Relaxed point defects in MgZnSeS (P3m1)

Each is one defect in a periodic cell, named by the atoms that it adds and removes. Nearby atoms may have rearranged, and its site needn't be the most stable one. Unless it was free, the lattice is the bulk crystal's, which may come from another functional.

V in place of one Zn atom (Mg12S12Se12VZn11, atomic moments summing to 2.6 μB), loosely relaxed in HSE06:
48
Lattice="8.0343 0 -6.5249 -4.0172 6.9579 -6.5249 4.0172 6.9579 6.5249" pbc="T T T"
Se 6.034 3.453 -9.114
Se 4.081 6.881 -9.12
Se 0.035 6.982 -9.122
Se 6.049 10.432 -9.119
Mg 6.035 3.473 -6.522
Mg 0.006 6.944 -6.532
Mg 4.018 6.933 -6.538
Mg 6.038 10.435 -6.541
S 4.012 2.322 -5.779
S 8.024 2.296 -5.755
S -2.001 5.777 -5.782
S 2.013 5.777 -5.783
S 6.031 5.8 -5.773
S -0.001 9.26 -5.778
S 4.003 9.276 -5.831
S 8.037 9.261 -5.781
S 6.033 12.755 -5.787
Zn 3.993 9.308 -3.475
Zn 3.955 2.346 -3.437
Zn -1.948 5.759 -3.438
Zn 2.02 5.777 -3.432
Zn 6.016 5.882 -3.435
Zn 0.023 9.29 -3.436
Zn 8.046 9.262 -3.431
Zn 6.063 12.763 -3.443
V 7.927 2.336 -3.324
Se 1.977 3.482 -2.563
Se 0.026 6.966 -2.598
Se 3.993 7.004 -2.606
Se 8.045 6.954 -2.581
Se 6.02 10.434 -2.625
Se 2.017 10.455 -2.6
Se 5.882 3.599 -2.548
Mg 1.995 3.456 0.03
Mg 5.995 3.5 0.014
Mg 0.005 6.946 -0.021
Mg 4.013 6.951 -0.011
Mg 8.037 6.957 0.004
Mg 2.012 10.419 -0.01
Mg 6.022 10.425 -0.036
Mg 0.013 13.909 -0.012
S 2.007 5.786 0.746
S 4.022 9.269 0.745
S 6.027 5.811 0.765
Zn 2.007 5.79 3.096
Zn 6.049 5.815 3.111
Zn 4.026 9.274 3.092
Se 4.021 6.954 3.927

V in place of one Zn atom (Mg12S12Se12VZn11, charge -1, atomic moments summing to 3.1 μB), relaxed in HSE06:
48
Lattice="8.0343 0 -6.5249 -4.0172 6.9579 -6.5249 4.0172 6.9579 6.5249" pbc="T T T"
Se 6.02 3.478 -9.153
Se 4.031 6.948 -9.065
Se 0.022 6.977 -9.116
Se 6.037 10.448 -9.063
Mg 6.006 3.492 -6.556
Mg 8.018 6.932 -6.542
Mg -0.013 6.966 -6.527
Mg 4.013 6.952 -6.524
Mg 6.02 10.428 -6.524
S 8.014 2.298 -6.073
S 4.005 2.323 -5.783
S -2.014 5.788 -5.774
S 1.995 5.799 -5.766
S 8.027 9.247 -5.767
S 3.999 9.276 -5.763
S 6.032 12.741 -5.752
S 6.016 5.796 -5.74
S 0.002 9.274 -5.737
V 8.005 2.333 -3.666
Zn 4.029 2.359 -3.43
Zn -2.055 5.816 -3.415
Zn 2.019 5.799 -3.415
Zn 6.016 5.793 -3.384
Zn 8.039 9.248 -3.419
Zn -0.021 9.322 -3.38
Zn 4.002 9.293 -3.424
Zn 6.092 12.788 -3.403
Se 2.017 3.493 -2.596
Se 5.98 3.511 -2.56
Se 8.049 6.941 -2.578
Se 0 6.961 -2.601
Se 4.005 6.986 -2.566
Se 2.026 10.446 -2.567
Se 6.027 10.434 -2.596
Mg 2.013 3.468 -0.003
Mg 6.012 3.477 -0.023
Mg 4.019 6.939 0.026
Mg 8.056 6.955 0.012
Mg 2.001 10.422 0.023
Mg 6.02 10.441 -0.011
S 1.995 5.79 0.761
S 6.046 5.793 0.766
S 4.021 9.269 0.753
Zn 2.02 5.756 3.124
Zn 6.055 5.8 3.117
Zn 4.039 9.293 3.117
Se 4.036 6.962 3.9
Mg 4.011 6.924 6.477

V in place of one Zn atom (Mg12S12Se12VZn11, charge +3), loosely relaxed in HSE06:
48
Lattice="8.0343 0 -6.5249 -4.0172 6.9579 -6.5249 4.0172 6.9579 6.5249" pbc="T T T"
Se 4.019 7.111 -9.193
Se 5.897 10.358 -9.188
Se 6.035 3.462 -9.084
Se -0.036 6.947 -9.098
Mg 5.939 3.523 -6.53
Mg 0.01 6.932 -6.523
Mg 3.997 6.978 -6.398
Mg 2.024 10.444 -6.422
Mg 6.015 10.428 -6.401
S 4 2.319 -5.789
S -2.001 5.797 -5.766
S 2.01 5.781 -5.79
S 6.039 5.818 -5.82
S 0.008 9.261 -5.806
S 8.036 9.292 -5.79
S 6.003 12.771 -5.804
S 4.009 9.285 -5.744
S 8.033 2.322 -5.602
Zn 3.845 2.209 -3.51
Zn -1.791 5.695 -3.482
Zn 2.031 5.759 -3.454
Zn 6.053 6.003 -3.523
Zn 0.142 9.189 -3.502
Zn 8.037 9.302 -3.456
Zn 5.819 12.656 -3.503
V 8.047 2.305 -3.407
Zn 3.983 9.279 -3.391
Se 6.181 3.397 -2.675
Se 4.016 6.934 -2.594
Se 0.044 6.96 -2.575
Se 8.035 6.989 -2.571
Se 6.03 10.438 -2.592
Se 1.978 10.453 -2.57
Se 2.021 3.474 -2.546
Mg 2.088 3.536 0.012
Mg 0.02 6.988 -0.007
Mg 4.014 6.979 -0.007
Mg 7.998 6.962 0.002
Mg 2.019 10.429 0.016
Mg 5.998 10.434 -0.015
Mg 0.007 13.824 -0.011
S 6.006 5.799 0.726
S 2.004 5.812 0.757
S 4.016 9.279 0.762
Zn 1.99 5.976 3.049
Zn 6 5.769 3.058
Zn 4.04 9.283 3.083
Se 4.025 6.955 3.96

V in place of one Zn atom (Mg12S12Se12VZn11, charge -3, atomic moments summing to 3 μB), relaxed in HSE06:
48
Lattice="8.0343 0 -6.5249 -4.0172 6.9579 -6.5249 4.0172 6.9579 6.5249" pbc="T T T"
V 4.446 9.145 -10.232
Se 6.042 3.655 -9.237
Se -0.034 6.94 -9.151
Se 3.895 6.909 -8.901
Se 6.107 10.611 -8.843
Mg 5.955 3.531 -6.718
Mg 2.152 10.409 -6.657
Mg -0.007 6.946 -6.569
Mg 4.012 6.927 -6.403
Mg 6.102 10.421 -6.361
S 7.887 2.319 -6.079
S 0.132 9.292 -5.956
S -1.998 5.707 -5.92
S 4.013 2.329 -5.787
S 1.977 5.762 -5.711
S 6.039 5.777 -5.713
S 8.078 9.185 -5.689
S 4.072 9.254 -5.69
S 6.076 12.763 -5.678
Zn -2.133 6.867 -3.843
Zn -0.89 8.932 -3.833
Zn 4.13 2.334 -3.416
Zn 6.135 5.716 -3.366
Zn 2.015 12.621 -3.411
Zn 2.043 5.755 -3.342
Zn 3.963 9.271 -3.338
Zn 8.138 9.326 -3.33
Zn 6.035 12.761 -3.328
Se 6.222 3.382 -2.691
Se 2.085 3.424 -2.563
Se 4.104 6.906 -2.556
Se 1.929 10.337 -2.628
Se 6.021 10.395 -2.551
Se 0.138 6.916 -2.479
Se 8.078 6.989 -2.525
Mg 2.006 10.339 -0.08
Mg 0.034 6.882 0.02
Mg 4.045 6.891 0.033
Mg 5.996 10.414 0.022
Mg 1.975 3.365 0.09
Mg 8.1 6.95 0.053
S 6.091 5.748 0.729
S 2.046 5.726 0.807
S 4.018 9.215 0.77
Zn 2.039 5.792 3.161
Zn 3.977 9.333 3.178
Se 4.075 6.973 3.887
Mg 4.048 6.956 6.489

V in place of one Zn atom (Mg12S12Se12VZn11, charge -2, atomic moments summing to 3.4 μB), loosely relaxed in HSE06:
48
Lattice="8.0343 0 -6.5249 -4.0172 6.9579 -6.5249 4.0172 6.9579 6.5249" pbc="T T T"
Se 5.822 10.354 -9.171
Se 0.049 6.949 -9.061
Se 4.032 7.013 -9.132
Se 6.064 3.483 -9.027
Mg 3.986 6.951 -6.592
Mg 5.977 10.403 -6.613
Mg 8.037 6.927 -6.505
Mg -0.025 6.971 -6.481
Mg 6.116 3.423 -6.298
Mg 1.993 10.48 -6.323
S 8.205 2.253 -6.084
S 3.959 2.313 -5.929
S 1.99 5.804 -5.775
S 5.993 5.833 -5.774
S 8.001 9.272 -5.778
S 6.019 12.71 -5.805
S -2.008 5.754 -5.746
S -0.002 9.264 -5.696
S 4.002 9.254 -5.745
V 7.473 2.395 -3.759
Zn 4.505 2.206 -3.608
Zn 2.043 5.732 -3.413
Zn -2.048 5.78 -3.366
Zn 6.07 5.841 -3.431
Zn 3.968 9.302 -3.41
Zn 8.087 9.332 -3.388
Zn 6.103 12.807 -3.441
Zn -0.138 9.297 -3.337
Se 2.163 3.396 -2.73
Se 0.016 6.929 -2.569
Se 4.004 7.009 -2.576
Se 8.087 6.99 -2.629
Se 6.015 10.449 -2.614
Se 1.949 10.46 -2.572
Se 5.899 3.743 -2.274
Mg 2.111 3.474 -0.164
Mg 8.054 6.952 -0.051
Mg 4.03 6.953 0.007
Mg 1.982 10.414 0.008
Mg 5.97 10.452 -0.027
Mg 0.009 13.866 -0.027
S 2.031 5.765 0.722
S 6.055 5.869 0.835
S 3.98 9.272 0.757
Zn 2.02 5.686 3.11
Zn 4.058 9.318 3.148
Zn 6.07 5.859 3.181
Se 3.994 6.934 3.91
